Relaxed structures: P63/mmc MoS2(0001) on P63mc ZnO(0001)A

4 cells of MoS2(0001) on 4 of ZnO(0001)A, with [2-1-10] along [11-20]; the film is strained by +1.8% and +1.8% in the plane and −0.4% along its normal. The learned potential PET-MAD placed the film on the substrate, for up to three pairs of terminations. DFT then relaxed up to 6 Å on each side of the interface, with the rest of the substrate held and the rest of the film rigid, and the same atoms of each slab alone.

The interface (16 Mo, 36 O, 32 S and 36 Zn atoms), relaxed in r2SCAN+rVV10:
120
Lattice="6.4641 0 0 -3.232 5.5981 0 0 0 60.48" pbc="T T F"
O 1.612 0.902 7.535
O -0.032 3.749 7.541
O 3.259 3.75 7.539
Zn -1.618 4.667 8.044
Zn 0.236 2.005 8.117
Zn 2.99 2.005 8.113
Zn 1.613 4.393 8.107
O 1.615 4.678 10.05
O -0.012 1.861 10.057
O 3.242 1.861 10.053
O -1.617 4.666 10.093
Zn 1.615 0.912 10.692
Zn 4.846 0.931 10.695
Zn -0.019 3.743 10.691
Zn 3.249 3.742 10.691
O 1.616 0.933 12.662
O 4.848 0.933 12.662
O 0 3.732 12.662
O 3.232 3.732 12.662
Zn 0 1.866 13.287
Zn 3.232 1.866 13.287
Zn -1.616 4.665 13.287
Zn 1.616 4.665 13.287
O 0 1.866 15.263
O 3.232 1.866 15.263
O -1.616 4.665 15.263
O 1.616 4.665 15.263
Zn 1.616 0.933 15.889
Zn 4.848 0.933 15.889
Zn 0 3.732 15.889
Zn 3.232 3.732 15.889
O 1.616 0.933 17.864
O 4.848 0.933 17.864
O 0 3.732 17.864
O 3.232 3.732 17.864
Zn 0 1.866 18.489
Zn 3.232 1.866 18.489
Zn -1.616 4.665 18.489
Zn 1.616 4.665 18.489
O 0 1.866 20.465
O 3.232 1.866 20.465
O -1.616 4.665 20.465
O 1.616 4.665 20.465
Zn 1.616 0.933 21.09
Zn 4.848 0.933 21.09
Zn 0 3.732 21.09
Zn 3.232 3.732 21.09
O 1.616 0.933 23.066
O 4.848 0.933 23.066
O 0 3.732 23.066
O 3.232 3.732 23.066
Zn 0 1.866 23.691
Zn 3.232 1.866 23.691
Zn -1.616 4.665 23.691
Zn 1.616 4.665 23.691
O -0.006 1.859 25.713
O 3.246 1.892 25.672
O -1.636 4.65 25.668
O 1.648 4.659 25.673
Zn 1.653 0.917 26.225
Zn 0.008 3.767 26.227
Zn 4.815 0.91 26.275
Zn 3.236 3.731 26.355
O 1.688 0.911 28.205
O 0.02 3.799 28.208
O 4.79 0.894 28.292
O 3.244 3.734 28.378
Zn -0.015 1.853 28.473
Zn -1.576 4.685 28.921
Zn 3.215 1.859 28.991
Zn 1.607 4.647 28.993
O 0.46 2.116 30.314
S -1.416 4.771 31.342
S 3.422 1.973 31.467
S 1.813 4.761 31.471
S 0.289 2.018 31.807
Mo 5.017 1.022 33.029
Mo 3.544 3.9 33.004
Mo 1.887 0.861 33.066
Mo 0.079 3.983 33.065
S 0.224 1.981 34.53
S 3.424 2.002 34.546
S 1.839 4.749 34.542
S -1.459 4.746 34.728
S 0.205 0.097 37.694
S 3.437 0.097 37.694
S -1.411 2.896 37.694
S 1.821 2.896 37.694
Mo 1.821 1.031 39.236
Mo 5.053 1.031 39.236
Mo 0.205 3.83 39.236
Mo 3.437 3.83 39.236
S 0.204 0.097 40.777
S 3.436 0.097 40.777
S -1.412 2.896 40.777
S 1.82 2.896 40.777
S 1.826 1.032 43.873
S 5.058 1.032 43.873
S 0.21 3.831 43.873
S 3.442 3.831 43.873
Mo 0.21 0.099 45.415
Mo 3.442 0.099 45.415
Mo -1.406 2.898 45.415
Mo 1.826 2.898 45.415
S 1.826 1.032 46.957
S 5.058 1.032 46.957
S 0.21 3.831 46.957
S 3.442 3.831 46.957
S 0.208 0.1 49.998
S 3.44 0.1 49.998
S -1.408 2.899 49.998
S 1.824 2.899 49.998
Mo 1.824 1.032 51.54
Mo 5.056 1.032 51.54
Mo 0.208 3.831 51.54
Mo 3.44 3.831 51.54
S 0.209 0.1 53.081
S 3.441 0.1 53.081
S -1.407 2.899 53.081
S 1.825 2.899 53.081

The strained slab of P63/mmc MoS2(0001) alone (16 Mo and 32 S atoms), relaxed in r2SCAN+rVV10:
48
Lattice="6.4641 0 0 -3.232 5.5981 0 0 0 34.56" pbc="T T F"
S 0.253 1.955 6.515
S 3.485 1.955 6.515
S -1.364 4.754 6.515
S 1.869 4.754 6.515
Mo 1.869 1.022 8.052
Mo 5.101 1.022 8.052
Mo 0.253 3.821 8.051
Mo 3.485 3.821 8.052
S 0.253 1.956 9.587
S 3.485 1.955 9.587
S -1.363 4.754 9.587
S 1.868 4.754 9.587
S 0.253 0.094 12.635
S 3.485 0.094 12.635
S -1.363 2.893 12.635
S 1.869 2.893 12.635
Mo 1.869 1.027 14.177
Mo 5.101 1.027 14.177
Mo 0.253 3.826 14.177
Mo 3.485 3.826 14.177
S 0.253 0.093 15.718
S 3.485 0.093 15.718
S -1.363 2.892 15.718
S 1.869 2.892 15.718
S 1.874 1.029 18.814
S 5.106 1.029 18.814
S 0.258 3.828 18.814
S 3.49 3.828 18.814
Mo 0.259 0.096 20.356
Mo 3.49 0.096 20.356
Mo -1.358 2.895 20.356
Mo 1.874 2.895 20.356
S 1.874 1.028 21.898
S 5.106 1.028 21.898
S 0.258 3.827 21.898
S 3.49 3.827 21.898
S 0.256 0.096 24.939
S 3.488 0.096 24.939
S -1.36 2.896 24.939
S 1.872 2.896 24.939
Mo 1.872 1.028 26.481
Mo 5.104 1.028 26.481
Mo 0.256 3.827 26.481
Mo 3.488 3.827 26.481
S 0.257 0.096 28.022
S 3.489 0.096 28.022
S -1.359 2.895 28.022
S 1.873 2.895 28.022
